Relaxed crystal structures

La2O2NF (C2/m), relaxed in r2SCAN:
{"group": "C2/m", "cell": {"a": 25.105, "b": 4.19, "c": 4.013, "beta": 95.67}, "sites": [["La", "4i", 0.0841, 0, 0.6439], ["La", "4i", 0.6834, 0, 0.209], ["O", "4i", 0.1395, 0, 0.1832], ["O", "4i", 0.6274, 0, 0.6748], ["F", "4i", 0.254, 0, 0.2522], ["N", "4i", 0.0153, 0, 0.13]]}

La2O2NF (P-1), relaxed in r2SCAN:
{"group": "P-1", "cell": {"a": 5.877, "b": 5.742, "c": 6.062, "alpha": 94.01, "beta": 96.44, "gamma": 95.36}, "sites": [["La", "2i", 0.7275, -0.0096, 0.2919], ["La", "2i", 0.2322, 0.4764, 0.298], ["O", "2i", 0.0035, 0.2611, 0.5446], ["O", "2i", 0.492, 0.2524, 0.4754], ["F", "2i", 0.5849, 0.2619, -0.0208], ["N", "2i", 0.0426, 0.0972, 0.0403]]}

Na2La2O2Br5 (C2/m), relaxed in r2SCAN:
{"group": "C2/m", "cell": {"a": 5.852, "b": 5.853, "c": 32.425, "beta": 92.15}, "sites": [["La", "4i", 0.2178, 0, 0.3446], ["La", "4i", 0.7332, 0, 0.4188], ["Na", "4i", 0.1656, 0, 0.1145], ["Na", "4i", 0.6896, 0, 0.2048], ["O", "8j", 0.4755, 0.25, 0.3817], ["Br", "4i", 0.8971, 0, 0.0307], ["Br", "4i", 0.6612, 0, 0.1147], ["Br", "4i", 0.19, 0, 0.2088], ["Br", "4i", 0.708, 0, 0.297], ["Br", "4i", 0.243, 0, 0.4661]]}

K2La2O2Br5 (I4/mmm), relaxed in r2SCAN:
{"group": "I4/mmm", "cell": {"a": 4.255, "c": 66.78}, "sites": [["K", "4e", 0, 0, 0.0476], ["K", "4e", 0, 0, 0.2722], ["La", "4e", 0, 0, 0.1561], ["La", "4e", 0, 0, 0.3781], ["O", "8g", 0, 0.5, 0.139], ["Br", "4e", 0, 0, 0.0992], ["Br", "4e", 0, 0, 0.2215], ["Br", "4e", 0, 0, 0.3213], ["Br", "4e", 0, 0, 0.4372], ["Br", "4e", 0, 0, 0.4813]]}

Na2La2O2I5 (C2/m), relaxed in r2SCAN:
{"group": "C2/m", "cell": {"a": 6.041, "b": 6.03, "c": 37.374, "beta": 89.43}, "sites": [["La", "4i", 0.2655, 0, 0.2547], ["La", "4i", 0.7618, 0, 0.3155], ["Na", "4i", 0.775, 0, 0.1012], ["Na", "4i", 0.2524, 0, 0.4615], ["O", "8j", 0.5137, 0.25, 0.2851], ["I", "4i", 0.1004, 0, 0.0335], ["I", "4i", 0.2815, 0, 0.1194], ["I", "4i", 0.7686, 0, 0.2053], ["I", "4i", 0.2587, 0, 0.3648], ["I", "4i", 0.753, 0, 0.4523]]}

La2Ag2O2Br5 (C2/m), relaxed in r2SCAN:
{"group": "C2/m", "cell": {"a": 5.796, "b": 5.78, "c": 32.392, "beta": 92.54}, "sites": [["La", "4i", 0.6854, 0, 0.2444], ["La", "4i", 0.2042, 0, 0.3199], ["Ag", "4i", 0.1855, 0, 0.1029], ["Ag", "4i", 0.74, 0, 0.4609], ["O", "8j", 0.4448, 0.25, 0.2821], ["Br", "4i", 0.9019, 0, 0.032], ["Br", "4i", 0.6534, 0, 0.1139], ["Br", "4i", 0.1732, 0, 0.1959], ["Br", "4i", 0.7164, 0, 0.3684], ["Br", "4i", 0.2378, 0, 0.4521]]}

Na5La6O6Br13 (Cmm2), relaxed in r2SCAN:
{"group": "Cmm2", "cell": {"a": 17.584, "b": 5.855, "c": 14.495}, "sites": [["La", "2a", 0, 0, 0.0828], ["La", "4d", 0.3347, 0, 0.0876], ["La", "2b", 0, 0.5, 0.9172], ["La", "4d", 0.1679, 0, 0.9222], ["O", "8f", 0.0838, 0.2514, 0.0023], ["O", "4c", 0.25, 0.25, 0.0072], ["Br", "2b", 0, 0.5, 0.1917], ["Br", "4d", 0.1624, 0, 0.197], ["Br", "4d", 0.3293, 0, 0.3926], ["Na", "4d", 0.171, 0, 0.406], ["Br", "4e", 0, 0.1988, 0.4171], ["Br", "2b", 0, 0.5, 0.6572], ["Br", "4d", 0.165, 0, 0.608], ["Na", "2a", 0, 0, 0.623], ["Na", "4d", 0.3364, 0, 0.6], ["Br", "2a", 0, 0, 0.8199], ["Br", "4d", 0.329, 0, 0.8138]]}

Na5La6O6Br13 (P2), no spin, relaxed in r2SCAN:
{"group": "P2", "cell": {"a": 5.831, "b": 14.592, "c": 9.279, "beta": 108.3}, "sites": [["Na", "1a", 0, 0, 0], ["Na", "2e", 0.186, 0.7973, 0.3656], ["Na", "2e", 0.3372, 0.9939, 0.6775], ["La", "1a", 0, 0.4674, 0], ["La", "1c", 0.5, 0.302, 0], ["La", "2e", 0.1674, 0.3058, 0.3348], ["La", "2e", 0.3343, 0.4701, 0.6686], ["O", "1b", 0, 0.3899, 0.5], ["O", "1d", 0.5, 0.3898, 0.5], ["O", "2e", 0.1665, 0.3866, 0.8327], ["O", "2e", 0.334, 0.3866, 0.1673], ["Br", "1a", 0, 0.2026, 0], ["Br", "1c", 0.5, 0.0415, 0], ["Br", "1c", 0.5, 0.5744, 0], ["Br", "2e", 0.1673, 0.5813, 0.3331], ["Br", "2e", 0.1694, 0.9988, 0.3371], ["Br", "2e", 0.2103, 0.7925, 0.0726], ["Br", "2e", 0.321, 0.7865, 0.6797], ["Br", "2e", 0.3297, 0.2001, 0.6597]]}

LaO2 (C2/m), relaxed in r2SCAN:
{"group": "C2/m", "cell": {"a": 6.908, "b": 3.981, "c": 20.624, "beta": 94.68}, "sites": [["La", "4i", 0.243, 0, 0.1314], ["La", "4i", 0.6124, 0, 0.2813], ["La", "4i", 0.3153, 0, 0.4254], ["O", "4i", 0.8909, 0, 0.005], ["O", "4i", 0.8866, 0, 0.0718], ["O", "4i", 0.5835, 0, 0.1639], ["O", "4i", 0.2716, 0, 0.2496], ["O", "4i", 0.9638, 0, 0.3533], ["O", "4i", 0.6559, 0, 0.4566]]}

Li5La6O6I13 (Cm), relaxed in r2SCAN:
{"group": "Cm", "cell": {"a": 5.87, "b": 17.819, "c": 17.718, "beta": 89.34}, "sites": [["La", "2a", 0, 0, 0.075], ["La", "4b", -0.0009, 0.333, 0.0745], ["La", "2a", 0.5041, 0, 0.9415], ["La", "4b", 0.0038, 0.1667, 0.9413], ["O", "4b", 0.2514, 0.0831, 0.0081], ["O", "4b", 0.7518, 0.083, 0.0082], ["O", "4b", 0.2513, 0.25, 0.0076], ["I", "2a", 0.4961, 0, 0.1824], ["I", "4b", -0.0048, 0.1673, 0.1809], ["I", "4b", 0.9733, 0.3287, 0.4682], ["Li", "4b", 0.9834, 0.1774, 0.4948], ["I", "2a", 0.1621, 0, 0.3486], ["I", "2a", 0.8982, 0, 0.4776], ["I", "2a", 0.5327, 0, 0.6379], ["I", "4b", 0.0047, 0.1657, 0.6549], ["Li", "2a", 0.0317, 0, 0.6533], ["Li", "4b", -0.0033, 0.3354, 0.6237], ["I", "2a", 0.0092, 0, 0.8341], ["I", "4b", 0.0069, 0.334, 0.8357]]}
